Relaxed crystal structures

BeCrO3 (Pnma), relaxed in r2SCAN+U:
{"group": "Pnma", "cell": {"a": 5.171, "b": 7.483, "c": 4.503}, "sites": [["Be", "4c", 0.1674, 0.25, 0.5474], ["Cr", "4a", 0, 0, 0], ["O", "4c", -0.0185, 0.25, 0.8307], ["O", "8d", 0.1832, 0.0768, 0.3376]]}
